Relaxed point defects in CdSrB8O14 (Pm)

Each is one defect in a periodic cell, named by the atoms that it adds and removes. Nearby atoms may have rearranged, and its site needn't be the most stable one. Unless it was free, the lattice is the bulk crystal's, which may come from another functional.

One O vacancy (B40Cd5O69Sr5, charge +2), relaxed in r2SCAN:
119
Lattice="-4.4297 0 -8.4421 8.7869 0 -4.1639 0 -10.6825 0" pbc="T T T"
O 2.754 -8.303 -11.382
O 2.752 -2.381 -11.382
O 3.15 -0.001 -11.173
O 5.002 -9.204 -10.999
O 5.002 -1.481 -10.998
Sr 3.008 -5.342 -10.889
B 1.372 -8.024 -10.813
B 1.371 -2.66 -10.813
B 3.59 -9.413 -10.695
B 3.59 -1.272 -10.696
O -1.039 -9.268 -9.284
O 3.325 -9.288 -9.271
O 1.567 -7.727 -9.303
O 5.979 -7.737 -9.258
O 1.567 -2.958 -9.303
O 5.979 -2.95 -9.258
O -1.039 -1.417 -9.284
O 3.324 -1.396 -9.271
O 1.198 -5.342 -9.029
O -0.662 -6.852 -8.917
O 3.758 -6.904 -8.916
O -0.663 -3.833 -8.917
O 3.756 -3.78 -8.917
B 2.867 -8.092 -8.692
B -1.443 -8.034 -8.711
B -1.444 -2.651 -8.71
B 2.866 -2.591 -8.692
B -3.649 -6.644 -8.607
B 0.732 -6.648 -8.602
B -3.65 -4.042 -8.608
B 0.732 -4.036 -8.602
B 5.016 -7.13 -8.473
B 5.015 -3.554 -8.473
Cd -2.952 -0.001 -8.533
Cd 1.375 -0.001 -8.474
Cd 5.885 -0.002 -8.446
O -1.628 -8.302 -7.189
O 2.76 -8.308 -7.191
O -3.418 -6.779 -7.167
O 0.952 -6.807 -7.173
O 5.353 -6.824 -7.191
O -3.419 -3.906 -7.167
O 0.952 -3.876 -7.173
O 5.354 -3.863 -7.191
O -1.628 -2.384 -7.188
O 2.759 -2.376 -7.19
O 7.199 -8.298 -7.131
O 7.199 -2.388 -7.13
O 3.18 -0.002 -6.964
O -1.255 -0.001 -6.949
O 0.617 -9.216 -6.8
O 5.036 -9.196 -6.798
O 0.617 -1.468 -6.8
O 5.036 -1.49 -6.798
B -3.002 -8.031 -6.653
Sr -1.189 -5.343 -6.718
B -3.003 -2.655 -6.653
B 1.388 -8.02 -6.575
Sr 3.059 -5.342 -6.597
B 1.388 -2.664 -6.574
B -0.786 -9.411 -6.49
B 3.618 -9.415 -6.479
B 5.849 -8.043 -6.512
B 5.849 -2.643 -6.512
B -0.786 -1.274 -6.49
B 3.618 -1.271 -6.478
O -1.034 -9.272 -5.06
O 3.363 -9.275 -5.065
O 1.588 -7.727 -5.084
O 6.014 -7.719 -5.069
O 1.588 -2.957 -5.084
O 6.013 -2.966 -5.07
O -1.035 -1.414 -5.059
O 3.363 -1.411 -5.065
O 7.781 -9.272 -5.014
O 7.78 -1.413 -5.014
O 1.182 -5.342 -4.823
O 5.589 -5.343 -4.826
O -0.666 -6.851 -4.705
O 3.753 -6.869 -4.712
O -0.666 -3.835 -4.705
O 3.752 -3.817 -4.712
O 8.165 -6.862 -4.628
O 8.164 -3.823 -4.629
B -1.384 -8.048 -4.459
B 2.964 -8.041 -4.478
B -1.385 -2.638 -4.459
B 2.964 -2.644 -4.477
B 7.385 -8.043 -4.433
B 0.75 -6.649 -4.385
B 5.138 -6.647 -4.376
B 0.75 -4.035 -4.385
B 5.138 -4.039 -4.376
B 7.385 -2.643 -4.433
Cd 1.468 -0.001 -4.272
Cd 5.846 -0.001 -4.235
O 2.793 -8.299 -2.969
O 0.961 -6.812 -2.96
O 5.361 -6.807 -2.953
O 0.961 -3.873 -2.959
O 5.36 -3.878 -2.953
O 2.793 -2.386 -2.968
O -1.209 -0.001 -2.737
O 3.172 -0.001 -2.732
O 0.659 -9.222 -2.582
O 5.038 -9.216 -2.587
O 0.658 -1.463 -2.582
O 5.038 -1.468 -2.586
B 1.424 -8.02 -2.369
Sr -1.182 -5.344 -2.355
Sr 3.107 -5.343 -2.415
B 1.424 -2.665 -2.368
B -0.736 -9.419 -2.261
B 3.632 -9.408 -2.27
B -0.736 -1.266 -2.26
B 3.632 -1.277 -2.27
O 1.617 -7.724 -0.864
O 1.617 -2.961 -0.863
O 1.206 -5.343 -0.617

One Sr vacancy (B40Cd5O70Sr4, charge -1, atomic moments summing to 0.9 μB), loosely relaxed in r2SCAN:
119
Lattice="-4.4297 0 -8.4421 8.7869 0 -4.1639 0 -10.6825 0" pbc="T T T"
O 2.765 -8.304 -11.389
O 2.764 -2.379 -11.389
O 3.159 0 -11.166
O 5.024 -9.212 -10.973
O 5.022 -1.473 -10.974
B 1.393 -8.01 -10.777
Sr 3.086 -5.34 -10.785
B 1.391 -2.673 -10.777
B 3.612 -9.406 -10.687
B 3.611 -1.277 -10.687
O -1.077 -9.288 -9.287
O 3.349 -9.281 -9.266
O 1.594 -7.731 -9.295
O 5.989 -7.716 -9.271
O 1.593 -2.953 -9.295
O 5.989 -2.967 -9.271
O -1.078 -1.394 -9.286
O 3.347 -1.402 -9.266
O -0.644 -6.901 -8.957
O 1.159 -5.342 -9.02
O 5.546 -5.341 -8.98
O -0.645 -3.782 -8.955
O 3.736 -6.87 -8.901
O 3.735 -3.813 -8.9
B -1.443 -8.029 -8.694
B 2.947 -8.041 -8.689
B -1.444 -2.653 -8.694
B 2.946 -2.642 -8.688
B -3.678 -6.665 -8.609
B 0.699 -6.637 -8.557
B 5.134 -6.647 -8.58
B -3.678 -4.019 -8.609
B 0.7 -4.047 -8.557
B 5.134 -4.036 -8.58
Cd -2.948 -0.001 -8.488
Cd 1.432 -0.001 -8.485
Cd 5.86 0.001 -8.493
O -1.631 -8.305 -7.207
O 2.787 -8.313 -7.175
O -3.529 -6.837 -7.194
O 0.981 -6.815 -7.169
O 0.981 -3.868 -7.169
O -3.528 -3.847 -7.195
O -1.632 -2.378 -7.207
O 2.785 -2.37 -7.175
O 7.171 -2.376 -7.15
O 7.172 -8.305 -7.15
O 5.344 -6.817 -7.146
O 5.345 -3.866 -7.146
O -1.239 0 -6.962
O 3.154 0 -6.939
O 0.625 -9.212 -6.812
O 5.031 -9.224 -6.783
O 0.624 -1.471 -6.812
O 5.029 -1.459 -6.784
B -2.972 -7.987 -6.594
B 1.404 -8.013 -6.588
B 5.806 -8.025 -6.564
Sr 3.057 -5.341 -6.624
B -2.973 -2.696 -6.595
B 1.403 -2.67 -6.587
B 5.804 -2.657 -6.564
B -0.788 -9.396 -6.507
B 3.618 -9.407 -6.479
B -0.789 -1.287 -6.507
B 3.618 -1.276 -6.479
O -1.031 -9.256 -5.085
O 3.373 -9.269 -5.053
O 1.6 -7.731 -5.082
O 5.99 -7.737 -5.06
O 1.599 -2.952 -5.082
O 5.989 -2.946 -5.061
O -1.033 -1.426 -5.085
O 3.372 -1.413 -5.052
O 7.759 -9.276 -5.037
O 7.757 -1.407 -5.037
O 1.232 -5.341 -4.785
O 5.591 -5.341 -4.803
O -0.64 -6.851 -4.679
O 3.751 -6.858 -4.683
O 8.143 -6.864 -4.69
O -0.641 -3.831 -4.674
O 3.75 -3.825 -4.684
O 8.143 -3.819 -4.69
B -1.422 -8.003 -4.517
B 2.964 -8.033 -4.474
B 7.36 -8.038 -4.457
B -1.424 -2.678 -4.516
B 2.964 -2.65 -4.474
B 7.358 -2.644 -4.457
B 0.734 -6.646 -4.398
B 5.148 -6.65 -4.365
B 0.735 -4.037 -4.397
B 5.148 -4.033 -4.365
Cd 1.443 0 -4.28
Cd 5.841 -0.001 -4.238
O 2.791 -8.3 -2.962
O 0.976 -6.798 -2.955
O 0.976 -3.885 -2.955
O 2.79 -2.383 -2.962
O 5.378 -6.802 -2.94
O 5.377 -3.882 -2.94
O -1.214 0 -2.774
O 3.178 0 -2.747
O 0.639 -9.2 -2.598
O 5.038 -9.207 -2.562
O 0.637 -1.483 -2.599
O 5.038 -1.475 -2.56
Sr -1.312 -5.343 -2.507
B 1.421 -8.007 -2.365
B 1.421 -2.676 -2.364
B -0.774 -9.402 -2.298
B 3.625 -9.406 -2.261
Sr 3.142 -5.341 -2.333
B -0.774 -1.28 -2.297
B 3.625 -1.276 -2.261
O 1.61 -7.721 -0.871
O 1.61 -2.962 -0.871
O 1.18 -5.342 -0.586

One Cd vacancy (B40Cd4O70Sr5, charge -2), loosely relaxed in r2SCAN:
119
Lattice="-4.4297 0 -8.4421 8.7869 0 -4.1639 0 -10.6825 0" pbc="T T T"
O 2.742 -8.284 -11.386
O 2.744 -2.397 -11.387
O 3.135 0 -11.174
O 4.983 -9.181 -11.05
O 4.982 -1.502 -11.051
B 1.372 -8.018 -10.803
Sr 3.085 -5.34 -10.825
B 1.374 -2.663 -10.804
B 3.602 -9.414 -10.688
B 3.601 -1.268 -10.687
O -1.053 -9.271 -9.292
O 3.31 -9.265 -9.284
O 1.572 -7.713 -9.3
O 5.999 -7.749 -9.283
O 1.572 -2.969 -9.301
O 5.998 -2.934 -9.283
O -1.052 -1.412 -9.291
O 3.309 -1.418 -9.283
O 1.168 -5.341 -9.054
O 5.581 -5.341 -9
O -0.668 -6.86 -8.911
O 3.745 -6.865 -8.926
O -0.667 -3.822 -8.91
O 3.744 -3.818 -8.927
B -1.449 -8.044 -8.698
B 2.953 -8.039 -8.694
B -1.45 -2.638 -8.697
B 2.953 -2.644 -8.694
B 5.147 -6.671 -8.587
B -3.652 -6.645 -8.61
B 0.732 -6.647 -8.604
B -3.651 -4.039 -8.609
B 0.733 -4.035 -8.604
B 5.145 -4.011 -8.586
Cd 1.521 0.001 -8.505
Cd -2.933 -0.001 -8.422
O -1.623 -8.313 -7.197
O 2.795 -8.279 -7.179
O 7.169 -8.317 -7.15
O -3.423 -6.795 -7.186
O 0.965 -6.785 -7.178
O 5.344 -6.827 -7.161
O -3.423 -3.889 -7.186
O 0.964 -3.898 -7.178
O 5.344 -3.854 -7.161
O -1.625 -2.371 -7.196
O 2.793 -2.403 -7.179
O 7.169 -2.366 -7.15
O 0.65 -9.194 -6.887
O 0.649 -1.488 -6.886
O -1.203 -0.001 -6.933
O 3.162 0 -6.941
O 5.019 -9.21 -6.625
B -2.998 -8.032 -6.6
B 1.414 -8.01 -6.606
B 5.79 -8.048 -6.557
Sr -1.307 -5.342 -6.61
Sr 3.12 -5.34 -6.615
Sr 7.465 -5.341 -6.594
B -2.999 -2.652 -6.599
B 1.414 -2.672 -6.605
B 5.789 -2.633 -6.558
O 5.018 -1.47 -6.625
B -0.739 -9.404 -6.48
B 3.628 -9.424 -6.451
B -0.74 -1.28 -6.479
B 3.627 -1.259 -6.451
O -0.861 -9.204 -5.078
O 1.569 -7.713 -5.094
O 6.021 -7.678 -5.053
O 1.569 -2.968 -5.093
O 6.02 -3.003 -5.054
O -0.86 -1.48 -5.077
O 3.259 -9.298 -5.041
O 7.752 -9.253 -5.022
O 3.26 -1.383 -5.04
O 7.75 -1.43 -5.022
O 1.196 -5.342 -4.823
O 5.547 -5.341 -4.808
O 3.741 -6.89 -4.703
O -0.675 -6.822 -4.661
O -0.674 -3.861 -4.661
O 3.741 -3.791 -4.702
O 8.165 -6.843 -4.649
O 8.166 -3.841 -4.649
B -1.422 -8.069 -4.484
B 2.927 -8.053 -4.473
B -1.423 -2.615 -4.484
B 2.927 -2.629 -4.473
Cd 5.861 -10.681 -4.431
B 7.362 -8.018 -4.443
B 5.135 -6.658 -4.369
B 0.729 -6.642 -4.385
B 0.731 -4.042 -4.385
B 5.136 -4.023 -4.369
B 7.362 -2.665 -4.444
Cd 1.297 -0.001 -4.269
O 2.78 -8.291 -2.958
O 0.975 -6.791 -2.955
O 0.975 -3.891 -2.955
O 2.781 -2.391 -2.958
O 5.343 -6.798 -2.939
O 5.343 -3.883 -2.938
O -1.177 0 -2.733
O 3.155 0.001 -2.735
O 0.643 -9.194 -2.577
O 5.03 -9.211 -2.597
O 0.643 -1.488 -2.577
O 5.029 -1.471 -2.597
B 1.41 -8.009 -2.365
Sr 3.108 -5.343 -2.396
B 1.41 -2.673 -2.365
B -0.779 -9.421 -2.288
B 3.625 -9.413 -2.276
B -0.779 -1.261 -2.288
B 3.624 -1.269 -2.276
O 1.616 -7.719 -0.866
O 1.616 -2.965 -0.865
O 1.23 -5.342 -0.608

One Cd vacancy (B40Cd4O70Sr5, charge -1, atomic moments summing to 0.9 μB), loosely relaxed in r2SCAN:
119
Lattice="-4.4297 0 -8.4421 8.7869 0 -4.1639 0 -10.6825 0" pbc="T T T"
O 2.743 -8.29 -11.393
O 2.743 -2.393 -11.394
O 3.132 -0.001 -11.176
O 4.982 -9.181 -11.056
O 4.982 -1.502 -11.057
B 1.376 -8.018 -10.802
Sr 3.08 -5.34 -10.824
B 1.376 -2.664 -10.802
B 3.602 -9.414 -10.691
B 3.601 -1.269 -10.691
O -1.051 -9.279 -9.286
O 3.315 -9.265 -9.286
O 5.998 -7.755 -9.28
O 1.576 -7.715 -9.301
O 1.575 -2.967 -9.302
O 5.998 -2.927 -9.28
O -1.051 -1.403 -9.286
O 3.315 -1.418 -9.285
O 1.162 -5.341 -9.046
O 5.581 -5.341 -8.999
O -0.67 -6.864 -8.909
O 3.745 -6.864 -8.92
O -0.669 -3.819 -8.909
O 3.746 -3.819 -8.922
B -1.448 -8.047 -8.699
B 2.955 -8.039 -8.697
B -1.447 -2.635 -8.699
B 2.955 -2.644 -8.698
B 0.732 -6.651 -8.605
B 5.145 -6.668 -8.584
B -3.653 -6.648 -8.608
B -3.653 -4.035 -8.609
B 0.732 -4.031 -8.605
B 5.144 -4.014 -8.585
Cd 1.528 0.001 -8.537
Cd -2.954 0 -8.434
O -1.619 -8.314 -7.192
O 2.795 -8.283 -7.179
O 7.166 -8.312 -7.151
O -3.42 -6.795 -7.186
O 0.964 -6.791 -7.179
O 5.34 -6.825 -7.159
O -3.419 -3.887 -7.186
O 0.964 -3.892 -7.178
O 5.339 -3.857 -7.16
O -1.619 -2.368 -7.193
O 2.796 -2.399 -7.178
O 7.166 -2.37 -7.151
O 0.648 -9.202 -6.878
O 0.649 -1.48 -6.879
O -1.221 0 -6.885
O 3.166 -0.001 -6.943
O 5.02 -9.212 -6.625
B -3.001 -8.032 -6.6
B 1.418 -8.01 -6.605
B 5.785 -8.04 -6.554
Sr -1.31 -5.34 -6.609
Sr 3.121 -5.34 -6.601
Sr 7.463 -5.341 -6.58
B -3 -2.65 -6.601
B 1.417 -2.672 -6.606
B 5.787 -2.644 -6.554
O 5.021 -1.47 -6.618
B -0.736 -9.386 -6.483
B 3.631 -9.413 -6.457
B -0.736 -1.297 -6.482
B 3.629 -1.27 -6.457
O -0.846 -9.193 -5.069
O 1.571 -7.715 -5.093
O 6.018 -7.681 -5.055
O 1.571 -2.967 -5.093
O 6.019 -3.004 -5.058
O -0.845 -1.49 -5.07
O 3.262 -9.301 -5.046
O 7.749 -9.263 -5.036
O 3.262 -1.383 -5.047
O 7.747 -1.419 -5.036
O 1.194 -5.341 -4.823
O 5.549 -5.341 -4.808
O 3.743 -6.895 -4.701
O -0.67 -6.829 -4.669
O -0.67 -3.854 -4.668
O 3.743 -3.788 -4.701
O 8.167 -3.83 -4.65
O 8.166 -6.853 -4.65
B -1.438 -8.053 -4.477
B 2.928 -8.051 -4.474
B -1.437 -2.629 -4.478
B 2.927 -2.633 -4.473
Cd 5.829 -10.68 -4.392
B 7.357 -8.023 -4.446
B 5.135 -6.656 -4.365
B 0.735 -6.641 -4.382
B 0.735 -4.042 -4.381
B 5.136 -4.027 -4.365
B 7.358 -2.66 -4.447
Cd 1.367 0.001 -4.281
O 2.779 -8.298 -2.96
O 0.969 -6.8 -2.954
O 0.969 -3.883 -2.953
O 2.779 -2.384 -2.96
O 5.345 -6.801 -2.937
O 5.345 -3.882 -2.937
O -1.204 0.001 -2.745
O 3.155 0 -2.736
O 0.637 -9.204 -2.591
O 5.029 -9.212 -2.594
O 0.637 -1.477 -2.589
O 5.028 -1.471 -2.595
B 1.411 -8.014 -2.365
Sr 3.111 -5.341 -2.407
B 1.411 -2.668 -2.365
B -0.778 -9.402 -2.297
B 3.625 -9.414 -2.272
B -0.778 -1.279 -2.296
B 3.625 -1.269 -2.272
O 1.617 -7.722 -0.868
O 1.617 -2.96 -0.868
O 1.224 -5.341 -0.607

One B vacancy (B39Cd5O70Sr5, charge -3), loosely relaxed in r2SCAN:
119
Lattice="-4.4297 0 -8.4421 8.7869 0 -4.1639 0 -10.6825 0" pbc="T T T"
O 2.744 -2.4 -11.386
O 2.735 -8.281 -11.328
O 4.975 -9.23 -11.07
O 3.095 -0.009 -11.116
O 4.987 -1.488 -11.02
B 1.358 -8.015 -10.755
Sr 3.089 -5.361 -10.818
B 1.376 -2.669 -10.797
B 3.595 -9.416 -10.677
B 3.596 -1.282 -10.681
O -1.089 -9.266 -9.29
O 3.366 -9.253 -9.254
O 5.796 -7.82 -9.325
O 1.562 -7.736 -9.274
O 1.576 -2.971 -9.297
O 5.999 -2.997 -9.296
O -1.073 -1.421 -9.305
O 3.328 -1.433 -9.269
O 1.162 -5.34 -9.051
O 5.565 -5.387 -9.005
O -0.662 -6.864 -8.884
O 3.675 -6.819 -8.856
O -0.67 -3.823 -8.928
O 3.742 -3.833 -8.904
B -1.46 -8.041 -8.652
B 2.949 -8.024 -8.668
B -1.467 -2.653 -8.713
B 2.954 -2.66 -8.683
B -3.677 -6.653 -8.61
B 5.141 -6.748 -8.597
B 0.734 -6.642 -8.583
B 5.15 -4.072 -8.587
B -3.691 -4.046 -8.632
B 0.724 -4.042 -8.595
Cd -2.974 -10.631 -8.54
Cd 6.185 -10.036 -8.539
Cd 1.498 -0.007 -8.516
O -1.632 -8.314 -7.163
O 2.816 -8.298 -7.164
O -3.466 -6.791 -7.198
O 1.012 -6.763 -7.173
O -3.473 -3.887 -7.205
O 0.97 -3.89 -7.172
O 5.378 -3.894 -7.166
O -1.645 -2.393 -7.22
O 2.787 -2.393 -7.18
O 7.19 -2.38 -7.17
O 5.338 -6.881 -7.144
O 0.663 -9.163 -7.023
O -1.224 -0.023 -7.048
O 7.187 -8.322 -6.937
O 0.623 -1.491 -6.879
O 3.17 -0.011 -6.938
O 5.044 -1.488 -6.797
O 5.043 -9.264 -6.68
B -3.036 -8.014 -6.564
B 1.42 -8.006 -6.603
Sr -1.325 -5.429 -6.587
Sr 3.148 -5.375 -6.605
B -3.014 -2.676 -6.614
B 1.411 -2.662 -6.599
B 5.81 -2.662 -6.593
B -0.668 -9.462 -6.498
B 5.861 -8.056 -6.508
B -0.785 -1.285 -6.537
B 3.667 -1.276 -6.478
B 3.624 -9.426 -6.449
O -0.629 -9.477 -5.122
O 1.584 -7.732 -5.115
O 5.994 -2.976 -5.068
O 1.607 -2.893 -5.094
O -1.013 -1.438 -5.119
O 3.428 -1.406 -5.054
O 3.331 -9.287 -5.039
O 5.963 -7.735 -4.971
O 7.753 -1.44 -5.023
O 7.726 -9.323 -4.891
O 5.561 -5.359 -4.789
O 1.387 -5.273 -4.762
O 3.731 -6.876 -4.659
O -0.601 -6.559 -4.708
O -0.605 -3.813 -4.736
O 3.75 -3.808 -4.693
O 8.133 -3.848 -4.679
O 8.136 -6.886 -4.641
B 2.917 -8.05 -4.484
B 7.349 -2.677 -4.462
B -1.416 -2.648 -4.525
B 2.977 -2.612 -4.489
B 7.335 -8.05 -4.385
B 0.697 -6.559 -4.408
B 0.792 -4.013 -4.399
B 5.139 -4.039 -4.373
Cd 5.8 -10.676 -4.304
Cd 1.157 -10.537 -4.265
B 5.124 -6.667 -4.328
O 2.757 -8.318 -2.963
O 0.982 -6.807 -2.95
O 0.956 -3.843 -2.962
O 2.784 -2.368 -2.975
O 5.332 -6.796 -2.892
O 5.355 -3.88 -2.941
O -1.215 -10.674 -2.693
O 3.146 0.001 -2.749
O 5.015 -9.21 -2.563
Sr -1.299 -5.535 -2.568
O 0.64 -1.451 -2.576
O 5.031 -1.468 -2.579
O 0.633 -9.215 -2.42
Sr 3.061 -5.358 -2.421
B 1.407 -2.649 -2.377
B 3.594 -9.407 -2.268
B 1.394 -8.004 -2.342
B -0.781 -1.279 -2.278
B 3.61 -1.268 -2.28
B -0.817 -9.358 -2.174
O 1.599 -2.964 -0.88
O 1.621 -7.69 -0.846
O 1.183 -5.343 -0.628

One B vacancy (B39Cd5O70Sr5, charge -2, atomic moments summing to 0.9 μB), loosely relaxed in r2SCAN:
119
Lattice="-4.4297 0 -8.4421 8.7869 0 -4.1639 0 -10.6825 0" pbc="T T T"
O 2.737 -2.396 -11.385
O 2.742 -8.279 -11.33
O 4.988 -9.219 -11.061
O 3.1 -0.001 -11.111
O 4.982 -1.48 -11.027
B 1.366 -8.017 -10.753
Sr 3.08 -5.36 -10.815
B 1.368 -2.669 -10.796
B 3.604 -9.408 -10.675
B 3.592 -1.277 -10.679
O -1.085 -9.273 -9.284
O 3.382 -9.245 -9.251
O 5.837 -7.795 -9.324
O 1.577 -7.727 -9.274
O 1.569 -2.971 -9.297
O 5.981 -2.974 -9.292
O -1.081 -1.416 -9.303
O 3.326 -1.435 -9.267
O 1.155 -5.339 -9.055
O 5.588 -5.371 -9.011
O -0.655 -6.866 -8.88
O 3.696 -6.812 -8.856
O -0.679 -3.82 -8.918
O 3.738 -3.839 -8.903
B -1.45 -8.046 -8.655
B 2.966 -8.015 -8.671
B 2.949 -2.663 -8.682
B -1.474 -2.643 -8.713
B -3.675 -6.653 -8.614
B 5.159 -6.731 -8.601
B 0.744 -6.644 -8.582
B 5.147 -4.061 -8.589
B -3.695 -4.037 -8.635
B 0.723 -4.038 -8.599
Cd -2.972 -10.634 -8.53
Cd 6.184 -10.044 -8.549
Cd 1.513 -0.009 -8.521
O -1.619 -8.307 -7.164
O 2.824 -8.29 -7.162
O -3.452 -6.787 -7.204
O 1.018 -6.767 -7.169
O -3.472 -3.878 -7.207
O 0.954 -3.896 -7.175
O 5.365 -3.889 -7.163
O -1.649 -2.384 -7.215
O 2.775 -2.398 -7.178
O 7.169 -2.373 -7.165
O 5.359 -6.858 -7.148
O 0.673 -9.166 -7.024
O -1.223 -0.009 -7.007
O 7.212 -8.298 -6.945
O 0.622 -1.49 -6.866
O 3.172 -0.003 -6.934
O 5.026 -1.484 -6.769
O 5.059 -9.247 -6.706
Sr 7.469 -5.477 -6.656
Sr -1.371 -5.364 -6.667
B -3.025 -8.005 -6.563
B 1.435 -8.015 -6.625
Sr 3.155 -5.369 -6.631
B -3.022 -2.66 -6.614
B 1.399 -2.672 -6.599
B 5.79 -2.657 -6.581
B -0.666 -9.432 -6.505
B 3.646 -9.423 -6.454
B 5.875 -8.041 -6.52
B -0.78 -1.282 -6.523
B 3.645 -1.277 -6.468
O -0.623 -9.401 -5.111
O 1.602 -7.747 -5.103
O 5.982 -2.98 -5.062
O 1.579 -2.946 -5.093
O -1.005 -1.439 -5.103
O 3.369 -1.417 -5.052
O 3.371 -9.285 -5.038
O 5.969 -7.73 -4.98
O 7.74 -1.433 -5.025
O 7.734 -9.318 -4.899
O -0.565 -6.642 -4.783
O 5.565 -5.355 -4.786
O 1.243 -5.33 -4.815
O 3.73 -6.866 -4.656
O -0.654 -3.837 -4.717
O 3.729 -3.828 -4.688
O 8.127 -3.842 -4.677
O 8.141 -6.881 -4.641
B 2.957 -8.062 -4.472
B 7.338 -2.667 -4.457
B -1.445 -2.64 -4.511
B 2.951 -2.632 -4.483
B 7.339 -8.049 -4.388
B 0.786 -6.667 -4.398
B 0.74 -4.023 -4.393
B 5.129 -4.039 -4.368
Cd 5.813 -10.672 -4.296
Cd 1.161 -10.566 -4.271
B 5.13 -6.666 -4.33
O 2.774 -8.318 -2.959
O 0.976 -6.837 -2.968
O 0.96 -3.875 -2.969
O 2.773 -2.382 -2.972
O 5.334 -6.8 -2.894
O 5.343 -3.881 -2.938
O 3.147 -0.001 -2.75
O -1.213 -10.666 -2.703
O 5.026 -9.217 -2.551
O 0.625 -1.473 -2.591
O 5.022 -1.472 -2.581
O 0.65 -9.229 -2.426
Sr 3.099 -5.361 -2.39
B 1.399 -2.662 -2.381
B 3.607 -9.417 -2.261
B 1.413 -8.029 -2.333
B -0.79 -1.276 -2.281
B 3.604 -1.271 -2.282
B -0.805 -9.355 -2.181
O 1.63 -7.69 -0.854
O 1.591 -2.965 -0.884
O 1.186 -5.339 -0.626

One interstitial O atom (B40Cd5O71Sr5, charge -2), loosely relaxed in r2SCAN:
121
Lattice="-4.4297 0 -8.4421 8.7869 0 -4.1639 0 -10.6825 0" pbc="T T T"
O 2.631 -8.01 -11.438
O 2.634 -2.677 -11.437
O 4.939 -8.919 -11.23
O 4.94 -1.762 -11.231
O 3.334 -10.681 -11.067
B 1.35 -7.942 -10.851
Sr 3.026 -5.341 -10.897
B 1.352 -2.739 -10.853
B 4.126 -9.685 -10.342
B 4.128 -0.995 -10.343
O 5.068 0 -9.807
O -1.05 -9.263 -9.302
O 1.562 -7.681 -9.312
O 5.978 -7.732 -9.307
O 1.561 -3 -9.313
O 5.978 -2.952 -9.307
O -1.044 -1.422 -9.303
O 3.365 -9.176 -9.243
O 3.363 -1.505 -9.246
O 1.187 -5.341 -9.033
O 5.618 -5.341 -9.036
O -0.666 -6.841 -8.934
O 3.732 -6.794 -8.92
O 3.732 -3.887 -8.918
O -0.666 -3.844 -8.933
B -1.432 -8.027 -8.718
B 2.943 -7.969 -8.736
B -3.625 -6.605 -8.658
B -3.626 -4.075 -8.66
B -1.43 -2.656 -8.719
B 2.943 -2.712 -8.738
B 0.727 -6.643 -8.615
B 5.141 -6.632 -8.611
B 0.728 -4.039 -8.615
B 5.141 -4.049 -8.61
Cd 1.527 0 -8.574
Cd -2.986 0 -8.384
Cd 5.924 -0.001 -8.006
O -1.583 -8.276 -7.208
O 2.757 -8.257 -7.178
O 0.926 -6.795 -7.177
O 5.352 -6.783 -7.186
O -3.32 -6.661 -7.238
O -3.323 -4.02 -7.24
O 0.927 -3.886 -7.177
O 5.352 -3.899 -7.185
O -1.584 -2.406 -7.209
O 2.755 -2.421 -7.179
O 7.143 -8.33 -7.148
O 7.143 -2.351 -7.148
O -1.219 0.001 -6.965
O 3.188 0.001 -6.996
O 0.641 -9.218 -6.87
O 0.64 -1.464 -6.871
O 4.973 -9.146 -6.673
B -2.967 -7.91 -6.665
Sr 3.076 -5.342 -6.668
B -2.969 -2.773 -6.666
O 4.973 -1.537 -6.673
B 1.386 -8.013 -6.61
Sr -1.233 -5.339 -6.635
Sr 7.47 -5.341 -6.586
B 1.385 -2.667 -6.61
B -0.755 -9.401 -6.506
B 3.566 -9.392 -6.468
B 5.77 -7.968 -6.531
B 5.77 -2.713 -6.531
B -0.757 -1.281 -6.507
B 3.565 -1.289 -6.468
O 3.219 -9.306 -5.07
O -0.936 -9.229 -5.08
O 1.519 -7.731 -5.091
O 5.977 -7.624 -5.085
O 5.977 -3.056 -5.084
O 1.519 -2.95 -5.092
O -0.936 -1.454 -5.08
O 3.219 -1.374 -5.07
O 7.71 -9.204 -4.976
O 7.706 -1.474 -4.976
O 3.677 -6.901 -4.782
O 1.164 -5.341 -4.834
O 5.484 -5.34 -4.814
O 3.676 -3.78 -4.785
O -0.692 -6.829 -4.667
O 8.194 -6.812 -4.694
O -0.692 -3.854 -4.667
O 8.196 -3.864 -4.7
B 2.887 -8.055 -4.499
B -1.438 -8.043 -4.505
B -1.437 -2.64 -4.504
B 2.886 -2.626 -4.5
B 7.328 -7.933 -4.384
B 0.716 -6.647 -4.388
B 5.047 -6.644 -4.382
B 0.716 -4.035 -4.388
B 5.046 -4.037 -4.383
B 7.327 -2.748 -4.384
Cd 1.379 -0.001 -4.25
Cd 6.105 -10.679 -4.025
O 2.769 -8.303 -2.985
O 0.96 -6.803 -2.968
O 0.96 -3.877 -2.969
O 2.77 -2.377 -2.986
O 5.133 -6.774 -2.943
O 5.128 -3.904 -2.943
O 3.17 0 -2.741
O -1.131 -10.681 -2.633
O 5.041 -9.203 -2.584
O 5.044 -1.477 -2.588
O 0.637 -9.189 -2.537
O 0.637 -1.492 -2.535
B 1.422 -8 -2.36
Sr 3.081 -5.341 -2.423
B 1.423 -2.681 -2.36
B 3.635 -9.409 -2.281
B 3.636 -1.273 -2.282
B -0.757 -9.361 -2.199
B -0.758 -1.319 -2.198
O 1.636 -7.705 -0.886
O 1.638 -2.976 -0.887
O 1.238 -5.341 -0.735
